Relaxed structures from a DFT study of Mo on Te's site in free-standing monolayer 2H-MoTe2

They can include metastable forms and reference structures, such as a clean host or a free molecule. Learned potentials proposed many of the starting structures, and made any amorphous part.

A slab (Mo37Te71), relaxed in HSE06:
108
Lattice="21.0747 0 0 -10.5374 18.2512 0 0 0 20" pbc="T T F"
Te 3.712 1.967 8.075
Te 17.36 1.966 8.073
Te -1.783 5.127 8.235
Te 1.784 5.13 8.233
Te 7.112 2.004 8.259
Te 10.537 2.008 8.29
Te 13.962 2.004 8.26
Te 5.307 5.08 8.29
Te 8.8 5.091 8.302
Te 12.275 5.091 8.302
Te 15.768 5.079 8.29
Te -3.536 8.101 8.348
Te 0 8.099 8.326
Te 3.536 8.103 8.348
Te 7.04 8.148 8.329
Te 14.036 8.148 8.33
Te 10.538 8.157 8.336
Te 0 14.149 8.336
Te -7.037 14.219 8.333
Te -3.507 14.162 8.331
Te 3.506 14.162 8.331
Te 7.036 14.219 8.332
Te -5.233 17.203 8.303
Te -1.736 17.193 8.295
Te 1.735 17.192 8.294
Te 5.232 17.202 8.303
Te -8.792 17.303 8.298
Te 8.792 17.304 8.299
Te 0 2.156 8.376
Te -1.761 11.118 8.353
Te 1.761 11.119 8.353
Te -5.284 11.165 8.356
Te 5.284 11.165 8.356
Te 8.791 11.2 8.352
Te 12.284 11.2 8.352
Te 10.537 14.266 8.367
Mo 2.098 3.024 9.9
Mo 18.974 3.018 9.901
Mo 3.555 0.074 10.034
Mo 17.518 0.074 10.034
Mo 5.344 3.009 10.024
Mo 15.731 3.009 10.024
Mo 0.001 0.113 10.079
Mo 8.806 3.043 10.077
Mo 12.268 3.044 10.077
Mo 3.531 6.028 10.086
Mo 17.543 6.027 10.087
Mo 0.003 6.071 10.099
Mo 7.047 6.099 10.091
Mo 10.538 6.107 10.099
Mo 14.029 6.098 10.092
Mo -1.75 9.077 10.134
Mo 1.75 9.078 10.134
Mo 5.285 9.128 10.133
Mo 15.79 9.127 10.133
Mo 8.783 9.16 10.129
Mo 12.292 9.16 10.129
Mo -3.51 12.15 10.136
Mo 0 12.128 10.135
Mo 3.51 12.15 10.136
Mo -7.036 12.204 10.14
Mo 7.036 12.205 10.14
Mo 10.538 12.217 10.142
Mo -5.26 15.192 10.111
Mo -1.753 15.187 10.111
Mo 1.752 15.187 10.111
Mo 5.259 15.192 10.111
Mo -8.755 15.299 10.117
Mo 8.755 15.299 10.116
Mo -3.469 18.245 10.07
Mo 0 18.227 10.086
Mo 3.468 18.244 10.07
Mo -0.002 2.748 11.061
Te 5.309 5.022 11.845
Te 15.766 5.021 11.846
Te -5.26 17.262 11.84
Te 5.259 17.262 11.84
Te 3.594 2.03 11.858
Te 7.061 2.019 11.857
Te 10.537 2.015 11.87
Te 14.013 2.018 11.856
Te 17.478 2.029 11.86
Te -1.74 4.945 11.867
Te 1.742 4.947 11.869
Te 8.794 5.069 11.876
Te 12.281 5.069 11.877
Te -3.528 8.052 11.895
Te 0.001 8.059 11.925
Te 3.528 8.053 11.894
Te 7.04 8.11 11.91
Te 10.537 8.127 11.905
Te 14.035 8.109 11.91
Te -1.76 11.114 11.92
Te 1.76 11.115 11.92
Te -5.281 11.16 11.921
Te 5.281 11.16 11.92
Te 8.788 11.191 11.926
Te 12.287 11.191 11.927
Te -3.509 14.191 11.91
Te 0 14.174 11.904
Te 3.508 14.191 11.91
Te -7.033 14.252 11.918
Te 7.033 14.253 11.918
Te 10.537 14.295 11.895
Te -1.749 17.227 11.883
Te 1.748 17.226 11.883
Te -8.781 17.411 11.867
Te 8.781 17.411 11.865

A slab (Mo37Te71, net moment 2 μB), relaxed in HSE06:
108
Lattice="21.0747 0 0 -10.5374 18.2512 0 0 0 20" pbc="T T F"
Te -1.782 5.231 8.095
Te -8.656 17.135 8.096
Te 17.505 2.01 8.18
Te -3.527 8.18 8.248
Te -6.973 14.149 8.248
Te 8.737 17.196 8.18
Te -0.101 1.971 8.302
Te 3.456 2.023 8.267
Te 6.999 2.033 8.316
Te 10.523 2.033 8.337
Te 14.042 2.041 8.317
Te 1.724 5.023 8.267
Te 5.229 5.047 8.337
Te 8.75 5.06 8.326
Te 12.266 5.064 8.305
Te 15.796 5.08 8.289
Te 0.013 8.143 8.295
Te 3.504 8.087 8.316
Te 7.001 8.09 8.326
Te 10.51 8.096 8.318
Te 14.032 8.113 8.286
Te 5.266 11.138 8.337
Te 8.763 11.133 8.305
Te 12.286 11.137 8.286
Te -5.255 11.162 8.283
Te -1.734 11.183 8.283
Te 1.776 11.167 8.311
Te -3.476 14.2 8.283
Te 0.028 14.212 8.322
Te 3.531 14.203 8.326
Te 7.032 14.182 8.317
Te 10.541 14.181 8.289
Te -5.236 17.234 8.295
Te -1.735 17.248 8.311
Te 5.278 17.242 8.329
Te 1.772 17.25 8.326
Mo 19.15 3.255 9.895
Mo 10.636 18 9.895
Mo -0.039 6.061 10.026
Mo -3.499 6.151 10.017
Mo -8.717 15.187 10.017
Mo -7.065 18.229 10.026
Mo 7.039 0.006 10.094
Mo 10.548 -0.001 10.115
Mo 14.067 0.02 10.11
Mo 17.617 0.03 10.072
Mo 1.655 2.984 10.059
Mo 5.206 3.001 10.096
Mo 8.749 3.041 10.117
Mo 15.85 3.036 10.065
Mo 12.294 3.055 10.109
Mo 3.445 6.05 10.096
Mo 6.998 6.068 10.118
Mo 10.519 6.07 10.107
Mo 14.031 6.089 10.074
Mo -5.275 9.136 10.065
Mo 1.768 9.136 10.094
Mo 5.251 9.098 10.117
Mo 8.76 9.116 10.107
Mo 12.285 9.121 10.082
Mo -1.773 9.155 10.06
Mo 10.532 12.148 10.074
Mo -7.02 12.157 10.065
Mo -3.494 12.179 10.074
Mo 0.013 12.171 10.096
Mo 3.517 12.177 10.115
Mo 7.036 12.161 10.109
Mo -5.252 15.18 10.06
Mo -1.746 15.219 10.096
Mo 1.784 15.225 10.114
Mo 5.294 15.214 10.11
Mo 8.798 15.25 10.065
Mo -0.515 1.732 11.212
Te -1.775 5.105 11.829
Te 15.836 5.099 11.818
Te -3.517 8.132 11.848
Te -0.018 8.095 11.826
Te -7.01 14.181 11.848
Te 10.577 14.207 11.819
Te -8.761 17.204 11.829
Te -5.293 17.23 11.826
Te 3.377 1.973 11.861
Te 6.975 2.018 11.894
Te 10.53 2.035 11.893
Te 14.088 2.059 11.88
Te 17.665 2.058 11.873
Te 1.641 4.981 11.862
Te 5.208 5.035 11.88
Te 8.758 5.063 11.905
Te 12.296 5.081 11.89
Te 3.479 8.074 11.894
Te 7.008 8.095 11.905
Te 10.532 8.108 11.881
Te 14.05 8.116 11.862
Te 5.271 11.143 11.893
Te 8.791 11.15 11.891
Te -5.262 11.157 11.853
Te -1.753 11.159 11.871
Te 1.757 11.153 11.893
Te 12.297 11.151 11.862
Te -3.507 14.196 11.871
Te 0.011 14.202 11.883
Te 3.537 14.206 11.903
Te 7.071 14.213 11.88
Te -1.757 17.239 11.893
Te 1.778 17.253 11.903
Te 5.317 17.265 11.872
Te 8.859 17.311 11.874

A slab (Mo37Te71), relaxed in HSE06:
108
Lattice="21.0747 0 0 -10.5374 18.2512 0 0 0 20" pbc="T T F"
Te -1.783 5.234 8.096
Te -8.654 17.133 8.097
Te 17.505 2.005 8.189
Te -3.527 8.181 8.25
Te -6.973 14.148 8.25
Te 8.733 17.198 8.188
Te -0.102 1.97 8.292
Te 3.455 2.023 8.267
Te 6.999 2.033 8.318
Te 10.522 2.033 8.336
Te 14.043 2.041 8.319
Te 1.723 5.023 8.266
Te 5.23 5.047 8.335
Te 8.751 5.061 8.327
Te 12.267 5.064 8.306
Te 15.795 5.082 8.285
Te 0.014 8.143 8.296
Te 3.504 8.087 8.317
Te 7.002 8.09 8.326
Te 10.511 8.096 8.317
Te 14.032 8.114 8.287
Te 5.265 11.137 8.336
Te 8.763 11.133 8.306
Te 12.286 11.137 8.287
Te -5.255 11.162 8.282
Te -1.734 11.183 8.284
Te 1.775 11.166 8.312
Te -3.477 14.2 8.284
Te 0.026 14.211 8.322
Te 3.529 14.201 8.326
Te 7.032 14.182 8.319
Te 10.543 14.179 8.285
Te -5.236 17.234 8.297
Te -1.737 17.248 8.312
Te 1.769 17.25 8.327
Te 5.268 17.236 8.318
Mo 19.16 3.263 9.9
Mo 10.645 18.003 9.9
Mo -0.036 6.062 10.027
Mo -3.504 6.15 10.017
Mo -8.72 15.183 10.018
Mo -7.063 18.231 10.028
Mo 7.039 0.005 10.095
Mo 10.546 0 10.115
Mo 14.069 0.015 10.109
Mo 17.594 0.016 10.068
Mo 1.653 2.984 10.059
Mo 5.204 3.004 10.096
Mo 8.749 3.041 10.117
Mo 15.849 3.044 10.065
Mo 12.292 3.054 10.109
Mo 3.447 6.047 10.096
Mo 6.998 6.068 10.118
Mo 10.519 6.071 10.107
Mo 14.033 6.089 10.075
Mo -5.276 9.138 10.065
Mo 1.768 9.136 10.095
Mo 5.252 9.098 10.117
Mo 8.761 9.116 10.107
Mo 12.284 9.12 10.082
Mo -1.772 9.155 10.061
Mo 10.533 12.15 10.075
Mo -7.018 12.156 10.065
Mo -3.495 12.178 10.075
Mo 0.013 12.172 10.096
Mo 3.517 12.175 10.115
Mo 7.034 12.159 10.109
Mo -5.252 15.182 10.062
Mo -1.747 15.219 10.097
Mo 1.781 15.224 10.114
Mo 5.291 15.218 10.109
Mo 8.804 15.245 10.065
Mo -0.495 1.743 11.209
Te -1.776 5.109 11.834
Te 15.835 5.1 11.823
Te -3.518 8.133 11.848
Te -0.017 8.096 11.828
Te -7.01 14.18 11.848
Te 10.578 14.205 11.823
Te -8.758 17.201 11.834
Te -5.292 17.231 11.828
Te 3.377 1.975 11.863
Te 6.974 2.019 11.893
Te 10.529 2.035 11.894
Te 14.089 2.059 11.878
Te 17.664 2.052 11.864
Te 1.642 4.98 11.863
Te 5.209 5.036 11.881
Te 8.759 5.063 11.905
Te 12.296 5.08 11.89
Te 3.479 8.073 11.893
Te 7.008 8.095 11.904
Te 10.532 8.108 11.882
Te 14.049 8.116 11.862
Te 5.27 11.143 11.894
Te 8.791 11.15 11.89
Te -5.262 11.158 11.855
Te -1.754 11.158 11.871
Te 1.757 11.152 11.894
Te 12.297 11.151 11.862
Te -3.507 14.196 11.871
Te 0.01 14.201 11.884
Te 3.535 14.205 11.902
Te 7.07 14.213 11.877
Te -1.757 17.239 11.894
Te 1.776 17.253 11.902
Te 5.308 17.26 11.88
Te 8.852 17.311 11.865

A slab (Mo37Te71, charge -1, net moment 1 μB), relaxed in r2SCAN+rVV10:
108
Lattice="21.2375 0 0 -10.6187 18.3922 0 0 0 20" pbc="T T F"
Te -1.811 5.298 8.078
Te -8.701 17.239 8.073
Te 17.653 2.036 8.237
Te 8.823 17.344 8.243
Te -0.112 1.98 8.283
Te 3.466 2.018 8.287
Te 7.05 2.041 8.321
Te 10.604 2.049 8.344
Te 14.157 2.06 8.335
Te 1.712 5.059 8.286
Te 5.247 5.073 8.348
Te 8.806 5.094 8.34
Te 12.358 5.104 8.32
Te 15.911 5.129 8.283
Te 7.045 8.146 8.34
Te 0.011 8.221 8.287
Te 3.522 8.15 8.322
Te 10.585 8.156 8.325
Te 14.139 8.18 8.295
Te -3.556 8.253 8.255
Te 5.307 11.226 8.344
Te 8.829 11.218 8.321
Te 12.383 11.221 8.295
Te -5.29 11.251 8.282
Te -1.742 11.278 8.287
Te 1.793 11.26 8.32
Te -7.018 14.251 8.256
Te -3.491 14.309 8.286
Te 0.039 14.327 8.325
Te 3.569 14.32 8.343
Te 7.095 14.3 8.335
Te 10.628 14.283 8.282
Te -5.261 17.355 8.287
Te -1.74 17.38 8.32
Te 1.796 17.388 8.341
Te 5.326 17.381 8.33
Mo -1.886 3.34 9.91
Mo -10.424 18.157 9.91
Mo -0.076 6.141 10.03
Mo -3.54 6.206 10.025
Mo -8.784 15.291 10.025
Mo -7.107 18.317 10.029
Mo 10.633 0.003 10.131
Mo 14.189 0.014 10.133
Mo 17.714 0.017 10.115
Mo 1.63 2.987 10.061
Mo 5.241 3.003 10.106
Mo 8.812 3.054 10.132
Mo 12.381 3.075 10.127
Mo 15.964 3.096 10.083
Mo 3.451 6.103 10.107
Mo 7.034 6.106 10.134
Mo 10.591 6.118 10.123
Mo 14.142 6.142 10.088
Mo -5.317 9.219 10.077
Mo -1.779 9.237 10.069
Mo 1.776 9.212 10.105
Mo 5.281 9.172 10.133
Mo 8.823 9.181 10.123
Mo 12.373 9.188 10.096
Mo -7.063 12.243 10.077
Mo 10.621 12.245 10.088
Mo -3.517 12.274 10.085
Mo 0.017 12.276 10.108
Mo 3.55 12.272 10.131
Mo 7.084 12.254 10.127
Mo -5.276 15.298 10.069
Mo -1.748 15.333 10.108
Mo 1.798 15.344 10.132
Mo 5.339 15.349 10.133
Mo 8.896 15.345 10.082
Mo -3.522 18.389 10.105
Mo -0.616 1.684 11.158
Te -0.022 8.168 11.848
Te -5.323 17.353 11.848
Te 3.374 1.962 11.857
Te 7.021 2.024 11.914
Te 10.608 2.05 11.92
Te 14.201 2.082 11.9
Te 17.807 2.099 11.884
Te 1.618 5.005 11.86
Te 5.22 5.057 11.895
Te 8.814 5.096 11.923
Te 12.388 5.122 11.908
Te -1.795 5.167 11.861
Te 15.956 5.157 11.851
Te 3.494 8.134 11.914
Te -3.543 8.204 11.861
Te 7.05 8.151 11.924
Te 10.608 8.169 11.905
Te 14.158 8.184 11.88
Te -5.296 11.247 11.877
Te 1.771 11.243 11.912
Te 5.31 11.229 11.92
Te 8.86 11.235 11.908
Te 12.397 11.236 11.88
Te -1.763 11.251 11.888
Te -7.054 14.287 11.86
Te -3.525 14.305 11.888
Te 0.016 14.314 11.909
Te 3.57 14.318 11.925
Te 7.136 14.326 11.9
Te 10.675 14.308 11.852
Te -8.806 17.318 11.864
Te -1.766 17.37 11.912
Te 1.795 17.39 11.926
Te 5.348 17.395 11.927
Te 8.953 17.446 11.88

A slab (Mo37Te71, charge -1, net moment 3 μB), relaxed in r2SCAN+rVV10:
108
Lattice="21.2375 0 0 -10.6187 18.3922 0 0 0 20" pbc="T T F"
Te -1.783 5.272 8.079
Te -8.715 17.278 8.08
Te 17.639 2.024 8.158
Te -3.548 8.247 8.243
Te -7.021 14.262 8.243
Te 8.802 17.329 8.157
Te -0.1 1.986 8.301
Te 3.491 2.043 8.26
Te 7.06 2.047 8.311
Te 10.606 2.046 8.346
Te 14.138 2.043 8.3
Te 1.745 5.068 8.26
Te 5.274 5.089 8.34
Te 8.824 5.101 8.328
Te 12.37 5.103 8.307
Te 15.937 5.104 8.316
Te 0.013 8.206 8.301
Te 3.533 8.157 8.311
Te 7.06 8.157 8.328
Te 10.601 8.164 8.329
Te 14.149 8.176 8.287
Te -5.295 11.248 8.297
Te 5.305 11.228 8.346
Te 8.835 11.227 8.307
Te 12.385 11.231 8.287
Te -1.748 11.271 8.282
Te 1.784 11.251 8.31
Te -3.503 14.309 8.283
Te 0.021 14.318 8.327
Te 3.544 14.306 8.32
Te 7.068 14.288 8.3
Te 10.619 14.316 8.316
Te -5.276 17.366 8.302
Te -1.754 17.377 8.31
Te 1.772 17.375 8.32
Te 5.306 17.369 8.34
Mo 19.284 3.282 9.876
Mo 10.714 18.125 9.876
Mo -0.037 6.099 10.028
Mo -3.48 6.214 10.02
Mo -8.747 15.337 10.02
Mo -7.126 18.376 10.028
Mo 7.099 0.01 10.101
Mo 14.143 0.023 10.113
Mo 17.759 0.035 10.063
Mo 1.687 3.018 10.059
Mo 5.258 3.018 10.098
Mo 15.957 3.001 10.065
Mo 8.814 3.066 10.124
Mo 12.401 3.075 10.116
Mo 3.473 6.111 10.098
Mo 7.061 6.12 10.125
Mo 10.607 6.112 10.116
Mo 14.139 6.142 10.082
Mo -5.308 9.196 10.076
Mo -1.792 9.233 10.069
Mo 1.788 9.209 10.101
Mo 5.292 9.166 10.124
Mo 8.827 9.195 10.116
Mo 12.396 9.2 10.093
Mo 10.618 12.239 10.082
Mo -7.079 12.263 10.076
Mo -3.512 12.278 10.086
Mo 0.009 12.26 10.105
Mo 3.529 12.272 10.122
Mo 7.094 12.268 10.116
Mo -5.289 15.29 10.069
Mo -1.767 15.336 10.105
Mo 1.791 15.34 10.121
Mo 5.321 15.302 10.113
Mo 8.808 15.384 10.065
Mo 0.004 18.379 10.122
Mo -0.516 1.746 11.227
Te -1.769 5.119 11.84
Te 15.98 5.115 11.8
Te -0.017 8.152 11.831
Te 10.65 14.347 11.8
Te -8.841 17.367 11.84
Te -5.338 17.368 11.831
Te 3.402 1.997 11.869
Te 7.031 2.034 11.91
Te 10.614 2.048 11.899
Te 14.192 2.06 11.904
Te 17.822 2.071 11.877
Te 1.661 5.014 11.869
Te 5.248 5.074 11.884
Te 8.83 5.104 11.92
Te 12.401 5.117 11.905
Te 3.508 8.138 11.91
Te -3.534 8.191 11.871
Te 7.065 8.161 11.92
Te 10.62 8.175 11.89
Te 14.167 8.175 11.882
Te -5.302 11.244 11.863
Te -1.766 11.244 11.891
Te 1.767 11.235 11.911
Te 5.311 11.234 11.899
Te 8.862 11.246 11.905
Te 12.393 11.247 11.882
Te -7.062 14.302 11.871
Te -3.534 14.306 11.891
Te 0.006 14.309 11.895
Te 3.553 14.312 11.921
Te 7.109 14.326 11.904
Te -1.775 17.371 11.911
Te 1.783 17.379 11.921
Te 5.355 17.397 11.857
Te 8.934 17.464 11.877

A slab (Mo37Te71, charge -1, net moment 3 μB), relaxed in HSE06:
108
Lattice="21.0747 0 0 -10.5374 18.2512 0 0 0 20" pbc="T T F"
Te -1.768 5.226 8.086
Te -8.653 17.149 8.087
Te 17.502 2.009 8.156
Te -3.52 8.183 8.244
Te -6.967 14.154 8.244
Te 8.734 17.193 8.156
Te -0.102 1.968 8.334
Te 3.469 2.026 8.253
Te 7.007 2.029 8.307
Te 14.025 2.024 8.296
Te 1.733 5.034 8.253
Te 5.232 5.049 8.349
Te 8.756 5.062 8.324
Te 12.275 5.064 8.304
Te 15.82 5.061 8.335
Te 0.01 8.14 8.314
Te 3.504 8.096 8.307
Te 7.006 8.094 8.324
Te 10.52 8.102 8.338
Te 14.041 8.112 8.286
Te 8.767 11.14 8.304
Te 12.289 11.146 8.286
Te -5.256 11.161 8.31
Te -1.736 11.184 8.282
Te 1.768 11.164 8.308
Te -3.477 14.198 8.282
Te 0.019 14.207 8.336
Te 3.513 14.195 8.316
Te 7.009 14.175 8.296
Te 10.536 14.211 8.335
Te -5.239 17.232 8.313
Te -1.742 17.243 8.308
Te 1.756 17.239 8.316
Te 10.524 2.03 8.355
Te 5.263 11.142 8.354
Te 5.27 17.238 8.36
Mo 19.115 3.258 9.881
Mo 10.621 17.965 9.881
Mo 1.701 3.011 10.045
Mo -0.037 6.041 10.025
Mo -3.438 6.174 10.022
Mo -8.667 15.228 10.022
Mo -7.079 18.24 10.025
Mo 7.052 0.013 10.095
Mo 14.016 0.027 10.108
Mo 17.646 0.048 10.064
Mo 5.221 2.983 10.091
Mo 8.739 3.047 10.117
Mo 15.829 2.957 10.063
Mo 12.314 3.057 10.11
Mo 3.437 6.072 10.091
Mo 7.014 6.078 10.117
Mo 10.525 6.056 10.11
Mo 14.02 6.099 10.079
Mo 1.781 9.143 10.095
Mo 5.252 9.087 10.117
Mo 8.751 9.129 10.11
Mo 12.308 9.134 10.089
Mo 15.807 9.114 10.074
Mo -1.787 9.169 10.066
Mo 10.536 12.133 10.079
Mo -3.478 12.188 10.082
Mo 0.008 12.157 10.1
Mo 3.493 12.183 10.116
Mo 7.048 12.177 10.11
Mo 14.04 12.174 10.074
Mo -5.247 15.162 10.066
Mo -1.761 15.222 10.1
Mo 1.784 15.226 10.116
Mo 5.275 15.167 10.108
Mo 8.719 15.272 10.063
Mo 0.003 18.227 10.116
Mo -0.534 1.719 11.262
Te -1.752 5.08 11.839
Te 15.858 5.073 11.777
Te -0.017 8.088 11.812
Te -5.262 11.157 11.844
Te 10.566 14.238 11.777
Te -8.771 17.236 11.839
Te -5.297 17.234 11.812
Te 5.313 17.263 11.832
Te 3.381 1.984 11.859
Te 6.978 2.018 11.9
Te 10.531 2.032 11.877
Te 14.074 2.04 11.9
Te 17.672 2.059 11.879
Te 1.653 4.978 11.86
Te 5.207 5.035 11.86
Te 8.761 5.064 11.909
Te 12.303 5.078 11.897
Te -3.506 8.13 11.868
Te 3.48 8.077 11.9
Te 7.01 8.098 11.909
Te 10.538 8.112 11.869
Te 14.057 8.111 11.876
Te 1.752 11.148 11.901
Te 5.269 11.146 11.878
Te -1.753 11.159 11.884
Te 8.793 11.158 11.897
Te 12.297 11.16 11.876
Te -7.006 14.192 11.868
Te -3.507 14.196 11.884
Te 0.005 14.199 11.876
Te 3.521 14.2 11.914
Te 7.047 14.21 11.899
Te -1.763 17.237 11.901
Te 1.764 17.243 11.914
Te 8.862 17.316 11.881

A slab (Mo37Te71, charge -1, net moment 1 μB), relaxed in HSE06:
108
Lattice="21.0747 0 0 -10.5374 18.2512 0 0 0 20" pbc="T T F"
Te -1.796 5.257 8.083
Te -8.637 17.109 8.082
Te 17.521 2.017 8.249
Te -0.11 1.965 8.3
Te 3.443 2.003 8.283
Te 6.996 2.025 8.318
Te 10.522 2.033 8.343
Te 14.05 2.043 8.335
Te 1.7 5.022 8.283
Te 5.208 5.035 8.347
Te 8.74 5.055 8.335
Te 12.264 5.063 8.317
Te 15.791 5.088 8.286
Te 3.496 8.088 8.319
Te 6.992 8.083 8.335
Te 10.504 8.093 8.322
Te 14.03 8.116 8.291
Te -3.528 8.191 8.254
Te 0.011 8.158 8.288
Te 5.266 11.138 8.343
Te 8.76 11.132 8.318
Te 12.287 11.135 8.291
Te -5.249 11.165 8.28
Te -1.728 11.192 8.284
Te 1.78 11.175 8.317
Te -6.963 14.142 8.254
Te -3.464 14.2 8.284
Te 0.038 14.217 8.324
Te 3.541 14.21 8.341
Te 7.038 14.189 8.336
Te 10.545 14.175 8.286
Te -5.222 17.223 8.288
Te -1.726 17.247 8.317
Te 5.284 17.247 8.333
Te 8.752 17.21 8.252
Te 1.782 17.254 8.341
Mo -1.869 3.319 9.916
Mo -10.349 18.016 9.916
Mo -0.073 6.096 10.025
Mo -3.515 6.163 10.02
Mo -8.713 15.168 10.02
Mo -7.05 18.18 10.025
Mo 7.045 -0.002 10.096
Mo 10.551 0.002 10.122
Mo 14.079 0.013 10.127
Mo 17.572 0.008 10.115
Mo 1.632 2.971 10.051
Mo 5.203 2.981 10.098
Mo 8.744 3.033 10.122
Mo 12.287 3.052 10.118
Mo 15.838 3.072 10.08
Mo 3.426 6.057 10.099
Mo 6.983 6.06 10.123
Mo 10.511 6.07 10.112
Mo 14.032 6.094 10.079
Mo -5.278 9.148 10.067
Mo 1.765 9.144 10.096
Mo 5.243 9.098 10.122
Mo 8.755 9.11 10.112
Mo 12.278 9.117 10.085
Mo -1.767 9.169 10.06
Mo -7.01 12.148 10.067
Mo 10.538 12.148 10.079
Mo -3.49 12.18 10.075
Mo 0.017 12.182 10.099
Mo 3.521 12.178 10.122
Mo 7.03 12.158 10.118
Mo -5.235 15.178 10.06
Mo -1.735 15.216 10.099
Mo 1.784 15.226 10.124
Mo 5.295 15.229 10.127
Mo 8.823 15.223 10.08
Mo -0.617 1.67 11.17
Te 3.354 1.949 11.845
Te 1.609 4.972 11.846
Te 15.833 5.12 11.836
Te -3.517 8.147 11.846
Te -0.021 8.11 11.832
Te -6.996 14.174 11.845
Te 10.594 14.194 11.837
Te -5.28 17.22 11.832
Te 6.969 2.009 11.898
Te 10.525 2.035 11.902
Te 14.087 2.065 11.888
Te 17.66 2.081 11.874
Te 5.183 5.021 11.877
Te -1.783 5.141 11.852
Te 8.747 5.058 11.906
Te 12.292 5.083 11.892
Te 3.468 8.073 11.898
Te 6.998 8.088 11.907
Te 10.527 8.106 11.886
Te 14.049 8.122 11.862
Te 5.269 11.14 11.902
Te 8.792 11.146 11.891
Te 12.302 11.148 11.863
Te -5.255 11.161 11.859
Te -1.749 11.166 11.872
Te 1.758 11.157 11.896
Te -3.498 14.195 11.872
Te 0.015 14.204 11.892
Te 3.539 14.206 11.911
Te 7.076 14.211 11.888
Te -8.731 17.178 11.853
Te -1.752 17.237 11.896
Te 1.778 17.255 11.911
Te 5.299 17.256 11.918
Te 8.876 17.298 11.872

A slab (Mo37Te71, charge -2, net moment 2 μB), relaxed in r2SCAN+rVV10:
108
Lattice="21.2375 0 0 -10.6187 18.3922 0 0 0 20" pbc="T T F"
Te -1.804 5.308 8.069
Te -8.693 17.242 8.067
Te -0.104 1.983 8.292
Te 3.477 2.02 8.283
Te 7.055 2.039 8.321
Te 14.155 2.048 8.332
Te 17.668 2.035 8.253
Te 1.716 5.066 8.284
Te 8.812 5.096 8.343
Te 12.367 5.1 8.326
Te 15.927 5.117 8.304
Te 7.049 8.15 8.343
Te 0.011 8.225 8.294
Te 3.524 8.156 8.321
Te 10.592 8.159 8.333
Te 14.145 8.178 8.299
Te -3.553 8.26 8.254
Te 8.83 11.226 8.326
Te 12.385 11.227 8.298
Te -5.289 11.251 8.292
Te -1.744 11.279 8.288
Te 1.787 11.259 8.319
Te -7.011 14.25 8.253
Te -3.492 14.308 8.288
Te 0.03 14.322 8.329
Te 3.553 14.31 8.342
Te 7.081 14.301 8.332
Te 10.625 14.302 8.304
Te 8.825 17.349 8.252
Te -5.261 17.355 8.294
Te -1.744 17.376 8.319
Te 1.781 17.38 8.342
Te 5.296 17.363 8.319
Te 10.606 2.046 8.351
Te 5.25 5.075 8.352
Te 5.304 11.228 8.351
Mo -1.861 3.367 9.912
Mo -10.404 18.16 9.91
Mo -0.077 6.142 10.03
Mo -3.514 6.225 10.027
Mo -8.753 15.302 10.027
Mo -7.109 18.322 10.03
Mo 14.168 0.003 10.133
Mo 1.653 2.996 10.061
Mo 5.252 3.001 10.106
Mo 8.813 3.056 10.134
Mo 12.389 3.068 10.13
Mo 15.951 3.067 10.087
Mo 3.455 6.113 10.106
Mo 7.041 6.109 10.135
Mo 10.597 6.116 10.126
Mo 14.146 6.144 10.092
Mo -5.313 9.216 10.082
Mo -1.783 9.246 10.072
Mo 1.78 9.218 10.107
Mo 5.282 9.17 10.134
Mo 8.825 9.185 10.126
Mo 12.383 9.193 10.1
Mo -7.063 12.249 10.081
Mo 10.623 12.244 10.092
Mo -3.513 12.277 10.089
Mo 0.012 12.273 10.111
Mo 3.536 12.268 10.133
Mo 7.081 12.261 10.129
Mo -5.274 15.29 10.072
Mo -1.754 15.332 10.111
Mo 1.787 15.337 10.134
Mo 5.317 15.334 10.133
Mo 8.86 15.348 10.087
Mo -3.515 18.39 10.107
Mo 0.004 18.386 10.133
Mo 7.045 18.373 10.104
Mo -0.59 1.702 11.168
Te 15.972 5.144 11.838
Te -0.02 8.17 11.845
Te 10.671 14.327 11.836
Te -5.324 17.355 11.844
Te 3.38 1.968 11.859
Te 7.024 2.024 11.916
Te 10.609 2.047 11.917
Te 14.198 2.066 11.908
Te 17.827 2.088 11.866
Te 1.624 5.008 11.857
Te 5.222 5.058 11.89
Te 8.818 5.098 11.925
Te 12.396 5.118 11.908
Te -1.787 5.173 11.872
Te 3.495 8.137 11.916
Te -3.538 8.209 11.869
Te 7.053 8.154 11.924
Te 10.613 8.172 11.903
Te 14.164 8.182 11.884
Te -5.295 11.248 11.877
Te 1.765 11.241 11.917
Te 5.307 11.23 11.917
Te 8.86 11.243 11.908
Te 12.397 11.241 11.884
Te -1.764 11.252 11.894
Te -7.048 14.289 11.87
Te -3.526 14.304 11.894
Te 0.009 14.31 11.911
Te 3.556 14.31 11.928
Te 7.118 14.329 11.908
Te -8.801 17.323 11.871
Te -1.771 17.366 11.917
Te 1.782 17.382 11.928
Te 5.325 17.379 11.933
Te 8.951 17.462 11.866
